Relaxed structures from a DFT study of the MnP-type NiSi(010) / Si-terminated fluorite NiSi2(111) junction

They can include metastable forms and reference structures, such as a clean host or a free molecule. Learned potentials proposed many of the starting structures, and made any amorphous part.

The stack (91 Ni and 127 Si atoms), relaxed in r2SCAN under constraints:
218
Lattice="11.2829 0 0 -5.6415 10.0584 0 0 0 37" pbc="T T F"
Si -0.597 1.575 6.5
Si 5.045 1.575 6.5
Ni 2.83 2.436 6.5
Ni 8.471 2.436 6.5
Si 1.286 4.089 6.5
Si 6.928 4.089 6.5
Ni -2.141 4.951 6.5
Ni 3.501 4.951 6.5
Si -0.597 6.604 6.5
Si 5.045 6.604 6.5
Ni -2.811 7.465 6.5
Ni 2.83 7.465 6.5
Si -4.355 9.119 6.5
Si 1.286 9.119 6.5
Ni -2.141 9.98 6.5
Ni 3.501 9.98 6.5
Ni 0.009 0.001 8.178
Ni 5.651 0.001 8.178
Si 2.224 0.863 8.178
Si 7.865 0.863 8.178
Ni 0.68 2.516 8.178
Ni 6.321 2.516 8.178
Si -1.534 3.377 8.178
Si 4.107 3.377 8.178
Ni 0.009 5.03 8.178
Ni 5.651 5.03 8.178
Si 2.224 5.892 8.178
Si 7.865 5.892 8.178
Ni 0.68 7.545 8.178
Ni 6.321 7.545 8.178
Si -1.534 8.406 8.178
Si 4.107 8.406 8.178
Si -0.597 1.575 9.857
Si 5.045 1.575 9.857
Ni 2.83 2.436 9.857
Ni 8.471 2.436 9.857
Si 1.286 4.089 9.857
Si 6.928 4.089 9.857
Ni -2.141 4.951 9.857
Ni 3.501 4.951 9.857
Si -0.597 6.604 9.857
Si 5.045 6.604 9.857
Ni -2.811 7.465 9.857
Ni 2.83 7.465 9.857
Si -4.355 9.119 9.857
Si 1.286 9.119 9.857
Ni -2.141 9.98 9.857
Ni 3.501 9.98 9.857
Ni 0.003 0 11.518
Si 7.849 0.86 11.533
Ni 0.677 2.518 11.527
Ni 6.32 2.519 11.536
Si 4.138 3.363 11.524
Ni 0.016 5.038 11.527
Ni 5.649 5.043 11.511
Si 2.256 5.933 11.537
Si 7.837 5.879 11.521
Ni 0.681 7.545 11.531
Ni 6.327 7.555 11.522
Si -1.542 8.418 11.534
Si 4.113 8.381 11.539
Si 2.225 0.852 11.55
Si -1.563 3.396 11.552
Ni 0.013 10.051 11.555
Si -0.692 1.569 13.149
Si 1.401 4.111 13.127
Ni 3.582 4.97 13.142
Ni 2.882 2.436 13.219
Ni 8.398 2.44 13.225
Ni -2.224 4.98 13.226
Si -0.622 6.586 13.189
Si 5.12 6.609 13.244
Ni -2.825 7.455 13.161
Si -4.367 9.113 13.227
Si 1.296 9.054 13.242
Ni 3.475 9.946 13.159
Ni -2.149 9.961 13.236
Si 5.076 1.558 13.251
Si 6.854 4.109 13.257
Ni 2.917 7.455 13.297
Ni 0.628 2.515 14.711
Ni 11.25 0.049 14.811
Si 2.161 0.891 14.804
Si -1.568 3.506 14.783
Ni 0.164 4.975 14.766
Ni 0.02 10.019 14.825
Si 7.804 0.79 14.857
Si 4.138 3.42 14.901
Si 2.336 5.916 14.931
Ni 0.653 7.446 14.874
Ni 6.317 7.604 14.875
Si -1.513 8.309 14.886
Ni 6.289 2.5 14.99
Ni 5.688 5.072 14.997
Si 7.902 5.97 15.069
Si 4.081 8.457 15.063
Si 1.746 3.731 16.217
Ni -2.09 10.008 16.198
Si -0.782 1.539 16.338
Ni 8.452 2.47 16.33
Si -0.862 6.228 16.267
Ni 3.606 4.908 16.586
Si 5.037 6.753 16.614
Ni 3.324 10.017 16.607
Si 5.217 1.336 16.679
Si 6.926 4.087 16.675
Ni -2.695 7.475 16.653
Si 1.8 8.23 16.655
Ni -0.542 3.782 16.835
Ni 1.352 1.306 16.881
Si 6.961 0.012 18.16
Si 4.928 3.391 18.152
Si 3.087 6.593 18.17
Si 7.002 6.674 18.17
Si -2.643 9.985 18.292
Si 5.056 9.981 18.287
Si 8.851 3.334 18.36
Si 1.166 3.201 18.459
Si -0.668 6.668 18.5
Ni 5.027 1.126 19.016
Ni 6.874 4.462 19.008
Ni 5.005 7.708 18.987
Ni 1.262 7.819 19.029
Ni 8.77 1.08 19.091
Ni 3.103 4.418 19.104
Ni -2.535 7.805 19.191
Ni 1.219 1.022 19.284
Ni -0.642 4.42 19.256
Si 3.134 2.194 19.839
Si 6.895 2.247 19.828
Si 1.256 5.589 19.837
Si 3.151 8.916 19.816
Si -0.627 8.972 19.787
Si -0.667 2.174 19.926
Si -2.549 5.565 19.854
Si 4.995 5.55 19.853
Si -4.445 8.853 19.853
Si 5.001 7.775 21.344
Si 5.017 1.112 21.353
Si 8.757 1.078 21.39
Si 3.129 4.448 21.392
Si 6.873 4.449 21.359
Si -2.53 7.81 21.439
Si 1.25 7.808 21.353
Si 1.236 1.078 21.497
Si -0.643 4.431 21.485
Ni -0.658 2.211 22.24
Ni 3.14 2.239 22.192
Ni 6.889 2.241 22.179
Ni -2.535 5.58 22.194
Ni 1.251 5.596 22.189
Ni 5.006 5.581 22.193
Ni -4.423 8.91 22.211
Ni 3.129 8.921 22.176
Ni -0.625 8.953 22.164
Si -0.638 6.734 22.949
Si 3.124 0.009 22.952
Si 6.89 0.018 22.96
Si 1.246 3.37 22.96
Si 5.008 3.368 22.973
Si 8.754 3.371 22.979
Si 3.124 6.719 22.971
Si 6.877 6.714 22.977
Si 4.992 10.056 22.981
Si -0.641 2.24 24.522
Si 3.12 2.24 24.522
Si 6.881 2.24 24.522
Si -2.521 5.593 24.522
Si 1.24 5.593 24.522
Si 5.001 5.593 24.522
Si -4.402 8.946 24.522
Si -0.641 8.946 24.522
Si 3.12 8.946 24.522
Ni 3.12 0.027 25.296
Ni 6.881 0.027 25.296
Ni 10.642 0.027 25.296
Ni 1.24 3.38 25.296
Ni 5.001 3.38 25.296
Ni 8.762 3.38 25.296
Ni -0.641 6.733 25.296
Ni 3.12 6.733 25.296
Ni 6.881 6.733 25.296
Si 1.24 1.167 26.07
Si 5.001 1.167 26.07
Si 8.762 1.167 26.07
Si -0.641 4.52 26.07
Si 3.12 4.52 26.07
Si 6.881 4.52 26.07
Si -2.521 7.872 26.07
Si 1.24 7.872 26.07
Si 5.001 7.872 26.07
Si 3.12 0.056 27.627
Si 6.881 0.056 27.627
Si 10.642 0.056 27.627
Si 1.24 3.409 27.627
Si 5.001 3.409 27.627
Si 8.762 3.409 27.627
Si -0.641 6.762 27.627
Si 3.12 6.762 27.627
Si 6.881 6.762 27.627
Ni 1.24 1.196 28.4
Ni 5.001 1.196 28.4
Ni 8.762 1.196 28.4
Ni -0.641 4.549 28.4
Ni 3.12 4.549 28.4
Ni 6.881 4.549 28.4
Ni -2.521 7.902 28.4
Ni 1.24 7.902 28.4
Ni 5.001 7.902 28.4
Si -0.641 2.336 29.174
Si 3.12 2.336 29.174
Si 6.881 2.336 29.174
Si -2.521 5.689 29.174
Si 1.24 5.689 29.174
Si 5.001 5.689 29.174
Si -4.402 9.041 29.174
Si -0.641 9.041 29.174
Si 3.12 9.041 29.174

The stack (92 Ni and 128 Si atoms), relaxed in r2SCAN under constraints:
220
Lattice="11.2829 0 0 -5.6415 10.0584 0 0 0 37" pbc="T T F"
Si -0.597 1.575 6.5
Si 5.045 1.575 6.5
Ni 2.83 2.436 6.5
Ni 8.471 2.436 6.5
Si 1.286 4.089 6.5
Si 6.928 4.089 6.5
Ni -2.141 4.951 6.5
Ni 3.501 4.951 6.5
Si -0.597 6.604 6.5
Si 5.045 6.604 6.5
Ni -2.811 7.465 6.5
Ni 2.83 7.465 6.5
Si -4.355 9.119 6.5
Si 1.286 9.119 6.5
Ni -2.141 9.98 6.5
Ni 3.501 9.98 6.5
Ni 0.009 0.001 8.178
Ni 5.651 0.001 8.178
Si 2.224 0.863 8.178
Si 7.865 0.863 8.178
Ni 0.68 2.516 8.178
Ni 6.321 2.516 8.178
Si -1.534 3.377 8.178
Si 4.107 3.377 8.178
Ni 0.009 5.03 8.178
Ni 5.651 5.03 8.178
Si 2.224 5.892 8.178
Si 7.865 5.892 8.178
Ni 0.68 7.545 8.178
Ni 6.321 7.545 8.178
Si -1.534 8.406 8.178
Si 4.107 8.406 8.178
Si -0.597 1.575 9.857
Si 5.045 1.575 9.857
Ni 2.83 2.436 9.857
Ni 8.471 2.436 9.857
Si 1.286 4.089 9.857
Si 6.928 4.089 9.857
Ni -2.141 4.951 9.857
Ni 3.501 4.951 9.857
Si -0.597 6.604 9.857
Si 5.045 6.604 9.857
Ni -2.811 7.465 9.857
Ni 2.83 7.465 9.857
Si -4.355 9.119 9.857
Si 1.286 9.119 9.857
Ni -2.141 9.98 9.857
Ni 3.501 9.98 9.857
Ni 5.644 0.001 11.542
Si 7.839 0.863 11.525
Ni 0.683 2.514 11.502
Ni 6.322 2.53 11.545
Si -1.568 3.407 11.543
Si 4.154 3.355 11.509
Ni 0.01 5.036 11.527
Ni 5.654 5.049 11.517
Si 2.231 5.925 11.52
Si 7.847 5.87 11.536
Ni 0.669 7.542 11.544
Ni 6.332 7.547 11.524
Si -1.547 8.417 11.542
Si 4.116 8.388 11.539
Ni -5.626 10.057 11.545
Si 2.256 0.861 11.558
Si -0.693 1.601 13.129
Si 1.371 4.069 13.123
Ni 3.571 4.961 13.103
Ni 2.912 2.446 13.215
Ni 8.395 2.456 13.202
Si -0.612 6.571 13.215
Ni -2.803 7.435 13.191
Si -4.297 9.1 13.185
Si 1.278 9.089 13.21
Ni 3.461 9.966 13.174
Si 5.12 1.593 13.29
Si 6.83 4.107 13.288
Ni -2.228 4.962 13.261
Si 5.096 6.618 13.252
Ni 2.876 7.456 13.253
Ni -2.097 9.972 13.264
Ni 0.001 0.02 14.715
Ni 0.588 2.489 14.745
Si 2.187 0.949 14.794
Si -1.565 3.47 14.823
Ni 0.16 4.965 14.781
Si 2.314 5.794 14.829
Si 7.919 0.876 14.921
Si 4.132 3.472 14.902
Ni 0.675 7.471 14.877
Ni 6.324 7.605 14.93
Si -1.495 8.314 14.917
Ni 0.008 10.026 14.869
Ni 5.68 5.103 15.028
Si 4.071 8.526 14.977
Ni 6.273 2.514 15.111
Si 7.913 5.919 15.093
Si 1.774 3.686 16.207
Si -0.8 6.23 16.345
Si 1.567 9.165 16.316
Ni -2.156 10.009 16.279
Si 10.361 1.301 16.361
Ni 8.5 2.483 16.42
Ni 2.771 7.327 16.368
Si -4.299 9.185 16.459
Si 6.996 4.145 16.726
Ni 3.62 4.884 16.656
Si 5.016 6.777 16.655
Ni -2.737 7.485 16.661
Si 5.238 1.262 16.814
Ni -0.488 3.717 16.863
Ni 1.319 1.464 16.965
Ni 1.253 5.586 17.697
Si 5.017 3.491 18.218
Si 10.987 0.012 18.336
Si 7.06 6.715 18.259
Si 8.958 3.391 18.423
Si 3.247 0.114 18.47
Si 7.026 0.073 18.454
Si 1.298 3.29 18.549
Si 3.244 6.701 18.466
Si -0.593 6.787 18.594
Ni 6.989 4.526 19.094
Ni 5.161 7.827 19.103
Ni 8.929 1.148 19.182
Ni 5.184 1.273 19.17
Ni 3.221 4.515 19.247
Ni 1.358 7.855 19.238
Ni -0.534 4.509 19.315
Ni -2.436 7.922 19.252
Ni 1.405 1.156 19.409
Si 7.064 2.346 19.939
Si -2.434 5.664 19.93
Si 3.282 8.994 19.878
Si -0.507 9.065 19.895
Si -0.523 2.275 20.018
Si 3.288 2.323 19.984
Si 5.135 5.642 19.953
Si 1.348 5.659 20.046
Si -4.296 8.988 19.984
Si 5.144 7.89 21.449
Si 5.157 1.233 21.497
Si 8.907 1.174 21.486
Si 7.002 4.536 21.464
Si 3.254 4.554 21.526
Si -2.41 7.908 21.521
Si 1.374 7.891 21.513
Si 1.382 1.197 21.622
Si -0.519 4.532 21.563
Ni -0.52 2.325 22.34
Ni 7.043 2.337 22.296
Ni 3.281 2.353 22.323
Ni -2.405 5.682 22.282
Ni 1.37 5.682 22.341
Ni 5.136 5.691 22.287
Ni -4.283 9.026 22.326
Ni 3.262 9.017 22.264
Ni -0.503 9.054 22.258
Si 3.262 0.119 23.067
Si 7.026 0.116 23.063
Si 10.76 0.104 23.084
Si 1.376 3.465 23.084
Si 5.157 3.477 23.084
Si 8.893 3.478 23.093
Si -0.52 6.836 23.061
Si 3.258 6.823 23.078
Si 7.01 6.821 23.083
Si -0.512 2.351 24.633
Si 3.249 2.351 24.633
Si 7.01 2.351 24.633
Si -2.393 5.704 24.633
Si 1.368 5.704 24.633
Si 5.129 5.704 24.633
Si -4.273 9.057 24.633
Si -0.512 9.057 24.633
Si 3.249 9.057 24.633
Ni 3.249 0.138 25.407
Ni 7.01 0.138 25.407
Ni 10.771 0.138 25.407
Ni 1.368 3.491 25.407
Ni 5.129 3.491 25.407
Ni 8.89 3.491 25.407
Ni -0.512 6.844 25.407
Ni 3.249 6.844 25.407
Ni 7.01 6.844 25.407
Si 1.368 1.278 26.18
Si 5.129 1.278 26.18
Si 8.89 1.278 26.18
Si -0.512 4.631 26.18
Si 3.249 4.631 26.18
Si 7.01 4.631 26.18
Si -2.393 7.983 26.18
Si 1.368 7.983 26.18
Si 5.129 7.983 26.18
Si 3.249 0.167 27.737
Si 7.01 0.167 27.737
Si 10.771 0.167 27.737
Si 1.368 3.52 27.737
Si 5.129 3.52 27.737
Si 8.89 3.52 27.737
Si -0.512 6.873 27.737
Si 3.249 6.873 27.737
Si 7.01 6.873 27.737
Ni 1.368 1.307 28.511
Ni 5.129 1.307 28.511
Ni 8.89 1.307 28.511
Ni -0.512 4.66 28.511
Ni 3.249 4.66 28.511
Ni 7.01 4.66 28.511
Ni -2.393 8.013 28.511
Ni 1.368 8.013 28.511
Ni 5.129 8.013 28.511
Si -0.512 2.447 29.285
Si 3.249 2.447 29.285
Si 7.01 2.447 29.285
Si -2.393 5.8 29.285
Si 1.368 5.8 29.285
Si 5.129 5.8 29.285
Si -4.273 9.152 29.285
Si -0.512 9.152 29.285
Si 3.249 9.152 29.285

The stack (94 Ni and 130 Si atoms), relaxed in r2SCAN under constraints:
224
Lattice="11.2829 0 0 -5.6415 10.0584 0 0 0 37" pbc="T T F"
Si -0.597 1.575 6.5
Si 5.045 1.575 6.5
Ni 2.83 2.436 6.5
Ni 8.471 2.436 6.5
Si 1.286 4.089 6.5
Si 6.928 4.089 6.5
Ni -2.141 4.951 6.5
Ni 3.501 4.951 6.5
Si -0.597 6.604 6.5
Si 5.045 6.604 6.5
Ni -2.811 7.465 6.5
Ni 2.83 7.465 6.5
Si -4.355 9.119 6.5
Si 1.286 9.119 6.5
Ni -2.141 9.98 6.5
Ni 3.501 9.98 6.5
Ni 0.009 0.001 8.178
Ni 5.651 0.001 8.178
Si 2.224 0.863 8.178
Si 7.865 0.863 8.178
Ni 0.68 2.516 8.178
Ni 6.321 2.516 8.178
Si -1.534 3.377 8.178
Si 4.107 3.377 8.178
Ni 0.009 5.03 8.178
Ni 5.651 5.03 8.178
Si 2.224 5.892 8.178
Si 7.865 5.892 8.178
Ni 0.68 7.545 8.178
Ni 6.321 7.545 8.178
Si -1.534 8.406 8.178
Si 4.107 8.406 8.178
Si -0.597 1.575 9.857
Si 5.045 1.575 9.857
Ni 2.83 2.436 9.857
Ni 8.471 2.436 9.857
Si 1.286 4.089 9.857
Si 6.928 4.089 9.857
Ni -2.141 4.951 9.857
Ni 3.501 4.951 9.857
Si -0.597 6.604 9.857
Si 5.045 6.604 9.857
Ni -2.811 7.465 9.857
Ni 2.83 7.465 9.857
Si -4.355 9.119 9.857
Si 1.286 9.119 9.857
Ni -2.141 9.98 9.857
Ni 3.501 9.98 9.857
Ni 0.035 0.012 11.54
Ni 5.636 0.017 11.522
Si 7.877 0.87 11.525
Ni 0.687 2.509 11.519
Ni 6.321 2.505 11.523
Si 4.121 3.311 11.531
Si -1.526 3.368 11.521
Ni -0.014 5.04 11.511
Ni 5.668 5.022 11.53
Si 2.174 5.913 11.491
Si 7.865 5.897 11.543
Ni 6.331 7.557 11.545
Si 4.138 8.421 11.52
Si 2.245 0.87 11.561
Ni 0.647 7.574 11.571
Si -1.583 8.431 11.571
Ni 3.542 4.929 13.02
Si -0.59 1.588 13.2
Ni 8.508 2.411 13.2
Si 6.963 4.007 13.187
Si 1.246 4.052 13.176
Ni -2.148 4.926 13.193
Si -0.69 6.603 13.188
Si 5.059 6.602 13.217
Ni 2.876 7.494 13.165
Si 1.346 9.22 13.165
Ni 3.506 9.99 13.218
Si 5.048 1.595 13.265
Ni 2.832 2.427 13.283
Ni -2.86 7.469 13.278
Si -4.395 9.113 13.274
Ni -2.173 9.995 13.282
Si 2.198 5.857 14.564
Ni 0.703 7.612 14.612
Ni 5.752 4.957 14.777
Ni 0 5.071 14.839
Ni 5.714 0.028 14.893
Ni 0.637 2.539 14.853
Si -1.524 3.392 14.902
Si 7.928 5.854 14.948
Si -1.459 8.444 14.903
Ni 5.51 10.044 14.855
Si 2.148 0.807 15.006
Si 7.915 0.918 14.965
Ni 6.235 2.491 15.037
Si 3.906 3.691 14.953
Ni 6.251 7.49 14.965
Si 3.971 8.346 15.027
Si 4.678 6.178 16.345
Si 4.571 1.411 16.357
Ni 2.645 2.567 16.356
Ni -2.89 7.653 16.421
Si 7.098 4.026 16.533
Si 1.375 8.948 16.475
Si -0.529 1.555 16.607
Ni 8.617 2.377 16.604
Ni -2.072 4.871 16.608
Si 1.006 6.484 16.554
Si -4.776 9.263 16.637
Ni 2.725 5.066 16.651
Ni 3.504 9.969 16.658
Si 0.768 3.815 16.954
Ni 6.644 0.981 17.149
Ni 4.904 3.833 17.098
Ni 3.033 7.532 17.142
Ni 2.736 0.215 17.233
Si -1.105 6.795 17.347
Si 6.515 7.023 17.44
Si 1.027 1.395 18.515
Si 4.698 8.299 18.557
Si 8.427 1.388 18.688
Si -0.986 4.743 18.711
Si -2.787 8.224 18.721
Si 4.712 1.422 18.754
Si 2.903 4.786 18.837
Si 6.502 4.764 18.785
Si 1.013 8.173 18.804
Ni 0.923 3.654 19.45
Ni 10.33 0.311 19.55
Ni 8.455 3.652 19.508
Ni 6.57 0.318 19.616
Ni 4.704 3.625 19.634
Ni -0.905 7.035 19.611
Ni 2.873 7.032 19.626
Ni 2.836 0.3 19.659
Ni 6.605 7.004 19.652
Si -0.938 2.499 20.223
Si 2.797 2.522 20.262
Si 6.606 2.517 20.306
Si -2.795 5.857 20.316
Si 0.979 5.853 20.265
Si 4.712 5.873 20.339
Si -4.734 9.243 20.305
Si -0.928 9.239 20.34
Si 2.832 9.253 20.313
Si 10.344 0.291 21.837
Si 0.93 3.627 21.788
Si 8.463 3.63 21.816
Si 2.816 0.276 21.89
Si 6.583 0.286 21.879
Si 4.7 3.627 21.886
Si -0.933 6.991 21.882
Si 2.836 7.002 21.877
Si 6.581 6.99 21.907
Ni -0.943 2.508 22.615
Ni 2.802 2.507 22.636
Ni 0.95 5.837 22.625
Ni 6.593 2.506 22.659
Ni -2.812 5.835 22.657
Ni 4.703 5.84 22.673
Ni -4.713 9.205 22.665
Ni -0.935 9.204 22.68
Ni 2.82 9.218 22.666
Si 0.93 1.366 23.413
Si 4.697 1.37 23.411
Si 8.471 1.371 23.422
Si -0.929 4.705 23.416
Si 2.817 4.706 23.418
Si 6.589 4.709 23.429
Si -2.822 8.065 23.418
Si 0.947 8.06 23.418
Si 4.696 8.068 23.424
Si -0.938 2.482 24.976
Si 2.823 2.482 24.976
Si 6.584 2.482 24.976
Si -2.819 5.834 24.976
Si 0.942 5.834 24.976
Si 4.703 5.834 24.976
Si -4.699 9.187 24.976
Si -0.938 9.187 24.976
Si 2.823 9.187 24.976
Ni 0.942 1.342 25.75
Ni 4.703 1.342 25.75
Ni 8.464 1.342 25.75
Ni -0.938 4.695 25.75
Ni 2.823 4.695 25.75
Ni 6.584 4.695 25.75
Ni -2.819 8.047 25.75
Ni 0.942 8.047 25.75
Ni 4.703 8.047 25.75
Si 2.823 0.202 26.524
Si 6.584 0.202 26.524
Si 10.345 0.202 26.524
Si 0.942 3.555 26.524
Si 4.703 3.555 26.524
Si 8.464 3.555 26.524
Si -0.938 6.908 26.524
Si 2.823 6.908 26.524
Si 6.584 6.908 26.524
Si 0.942 1.313 28.081
Si 4.703 1.313 28.081
Si 8.464 1.313 28.081
Si -0.938 4.665 28.081
Si 2.823 4.665 28.081
Si 6.584 4.665 28.081
Si -2.819 8.018 28.081
Si 0.942 8.018 28.081
Si 4.703 8.018 28.081
Ni 2.823 0.173 28.854
Ni 6.584 0.173 28.854
Ni 10.345 0.173 28.854
Ni 0.942 3.526 28.854
Ni 4.703 3.526 28.854
Ni 8.464 3.526 28.854
Ni -0.938 6.879 28.854
Ni 2.823 6.879 28.854
Ni 6.584 6.879 28.854
Si -0.938 2.386 29.628
Si 2.823 2.386 29.628
Si 6.584 2.386 29.628
Si -2.819 5.739 29.628
Si 0.942 5.739 29.628
Si 4.703 5.739 29.628
Si -4.699 9.092 29.628
Si -0.938 9.092 29.628
Si 2.823 9.092 29.628

One of the parted halves (56 Ni and 56 Si atoms), relaxed in r2SCAN with the first 48 atoms held:
112
Lattice="11.2829 0 0 -5.6415 10.0584 0 0 0 37" pbc="T T F"
Si -0.597 1.575 6.5
Si 5.045 1.575 6.5
Ni 2.83 2.436 6.5
Ni 8.471 2.436 6.5
Si 1.286 4.089 6.5
Si 6.928 4.089 6.5
Ni -2.141 4.951 6.5
Ni 3.501 4.951 6.5
Si -0.597 6.604 6.5
Si 5.045 6.604 6.5
Ni -2.811 7.465 6.5
Ni 2.83 7.465 6.5
Si -4.355 9.119 6.5
Si 1.286 9.119 6.5
Ni -2.141 9.98 6.5
Ni 3.501 9.98 6.5
Ni 0.009 0.001 8.178
Ni 5.651 0.001 8.178
Si 2.224 0.863 8.178
Si 7.865 0.863 8.178
Ni 0.68 2.516 8.178
Ni 6.321 2.516 8.178
Si -1.534 3.377 8.178
Si 4.107 3.377 8.178
Ni 0.009 5.03 8.178
Ni 5.651 5.03 8.178
Si 2.224 5.892 8.178
Si 7.865 5.892 8.178
Ni 0.68 7.545 8.178
Ni 6.321 7.545 8.178
Si -1.534 8.406 8.178
Si 4.107 8.406 8.178
Si -0.597 1.575 9.857
Si 5.045 1.575 9.857
Ni 2.83 2.436 9.857
Ni 8.471 2.436 9.857
Si 1.286 4.089 9.857
Si 6.928 4.089 9.857
Ni -2.141 4.951 9.857
Ni 3.501 4.951 9.857
Si -0.597 6.604 9.857
Si 5.045 6.604 9.857
Ni -2.811 7.465 9.857
Ni 2.83 7.465 9.857
Si -4.355 9.119 9.857
Si 1.286 9.119 9.857
Ni -2.141 9.98 9.857
Ni 3.501 9.98 9.857
Ni 0.013 0.01 11.536
Ni 5.655 0.01 11.535
Si 2.213 0.861 11.52
Si 7.854 0.861 11.52
Ni 0.677 2.524 11.535
Ni 6.319 2.524 11.534
Si -1.522 3.374 11.52
Si 4.12 3.374 11.519
Ni 0.013 5.039 11.535
Ni 5.655 5.039 11.535
Si 2.212 5.89 11.519
Si 7.854 5.89 11.519
Ni 0.677 7.554 11.534
Ni 6.319 7.553 11.535
Si -1.521 8.404 11.519
Si 4.12 8.404 11.519
Si -0.603 1.578 13.219
Si 5.038 1.578 13.218
Ni 2.829 2.435 13.173
Ni 8.471 2.435 13.174
Si 1.293 4.091 13.22
Si 6.936 4.091 13.219
Ni -2.139 4.949 13.171
Ni 3.502 4.949 13.171
Si -0.604 6.607 13.217
Si 5.037 6.608 13.217
Ni -2.812 7.464 13.171
Ni 2.83 7.464 13.171
Si -4.348 9.12 13.219
Si 1.294 9.121 13.219
Ni -2.14 9.978 13.172
Ni 3.502 9.978 13.172
Ni 0.023 -0.001 14.882
Ni 5.664 -0.001 14.88
Si 2.221 0.876 14.871
Si 7.86 0.875 14.87
Ni 0.666 2.515 14.884
Ni 6.308 2.515 14.882
Si -1.531 3.393 14.872
Si 4.112 3.392 14.87
Ni 0.025 5.031 14.883
Ni 5.665 5.03 14.879
Si 2.222 5.906 14.869
Si 7.862 5.907 14.869
Ni 0.666 7.543 14.879
Ni 6.307 7.544 14.882
Si -1.531 8.419 14.871
Si 4.11 8.42 14.872
Ni 2.841 2.411 16.404
Ni 8.477 2.411 16.403
Ni -2.148 4.93 16.405
Ni 3.497 4.928 16.405
Ni -2.802 7.439 16.406
Ni 2.838 7.439 16.406
Ni -2.147 9.955 16.404
Ni 3.489 9.954 16.406
Si -0.689 1.597 16.504
Si 4.959 1.599 16.506
Si 1.38 4.116 16.5
Si 7.017 4.118 16.501
Si -0.682 6.631 16.51
Si 4.959 6.63 16.509
Si -4.265 9.142 16.501
Si 1.372 9.14 16.502

One of the parted halves (36 Ni and 72 Si atoms), relaxed in r2SCAN with the first 54 atoms held:
108
Lattice="11.2829 0 0 -5.6415 10.0584 0 0 0 37" pbc="T T F"
Si 1.171 1.374 24.626
Si 4.932 1.374 24.626
Si 8.693 1.374 24.626
Si -0.71 4.727 24.626
Si 3.051 4.727 24.626
Si 6.812 4.727 24.626
Si -2.59 8.08 24.626
Si 1.171 8.08 24.626
Si 4.932 8.08 24.626
Ni -0.71 2.514 25.399
Ni 3.051 2.514 25.399
Ni 6.812 2.514 25.399
Ni -2.59 5.867 25.399
Ni 1.171 5.867 25.399
Ni 4.932 5.867 25.399
Ni -4.47 9.22 25.399
Ni -0.71 9.22 25.399
Ni 3.051 9.22 25.399
Si 3.051 0.301 26.173
Si 6.812 0.301 26.173
Si 10.573 0.301 26.173
Si 1.171 3.654 26.173
Si 4.932 3.654 26.173
Si 8.693 3.654 26.173
Si -0.71 7.007 26.173
Si 3.051 7.007 26.173
Si 6.812 7.007 26.173
Si -0.71 2.543 27.73
Si 3.051 2.543 27.73
Si 6.812 2.543 27.73
Si -2.59 5.896 27.73
Si 1.171 5.896 27.73
Si 4.932 5.896 27.73
Si -4.47 9.249 27.73
Si -0.71 9.249 27.73
Si 3.051 9.249 27.73
Ni 3.051 0.33 28.504
Ni 6.812 0.33 28.504
Ni 10.573 0.33 28.504
Ni 1.171 3.683 28.504
Ni 4.932 3.683 28.504
Ni 8.693 3.683 28.504
Ni -0.71 7.036 28.504
Ni 3.051 7.036 28.504
Ni 6.812 7.036 28.504
Si 1.171 1.47 29.277
Si 4.932 1.47 29.277
Si 8.693 1.47 29.277
Si -0.71 4.823 29.277
Si 3.051 4.823 29.277
Si 6.812 4.823 29.277
Si -2.59 8.175 29.277
Si 1.171 8.175 29.277
Si 4.932 8.175 29.277
Si -0.707 2.427 18.519
Si 3.054 2.428 18.519
Si 6.815 2.427 18.519
Si -2.588 5.78 18.519
Si 1.174 5.78 18.519
Si 4.935 5.781 18.519
Si -4.468 9.133 18.519
Si -0.707 9.133 18.518
Si 3.054 9.133 18.52
Ni 3.054 0.206 19.228
Ni 6.815 0.206 19.228
Ni 10.576 0.207 19.229
Ni 1.174 3.56 19.229
Ni 4.935 3.559 19.229
Ni 8.696 3.559 19.229
Ni -0.706 6.912 19.228
Ni 3.055 6.912 19.229
Ni 6.816 6.912 19.229
Si 1.173 1.343 19.929
Si 4.934 1.343 19.929
Si 8.695 1.343 19.929
Si -0.707 4.696 19.929
Si 3.054 4.696 19.93
Si 6.815 4.696 19.929
Si -2.587 8.049 19.929
Si 1.173 8.048 19.929
Si 4.935 8.049 19.929
Si 3.05 0.224 21.512
Si 6.812 0.223 21.512
Si 10.572 0.224 21.513
Si 1.17 3.577 21.512
Si 4.931 3.576 21.512
Si 8.692 3.577 21.512
Si -0.71 6.929 21.512
Si 3.051 6.928 21.513
Si 6.812 6.93 21.513
Ni 1.17 1.36 22.293
Ni 4.932 1.359 22.293
Ni 8.693 1.361 22.293
Ni -0.71 4.713 22.293
Ni 3.051 4.712 22.294
Ni 6.812 4.714 22.293
Ni -2.59 8.066 22.293
Ni 1.171 8.065 22.293
Ni 4.932 8.066 22.293
Si -0.71 2.498 23.072
Si 3.051 2.497 23.072
Si 6.812 2.498 23.072
Si 1.171 5.85 23.072
Si -2.59 5.85 23.072
Si 4.932 5.85 23.072
Si -4.471 9.203 23.072
Si -0.709 9.202 23.072
Si 3.052 9.203 23.072
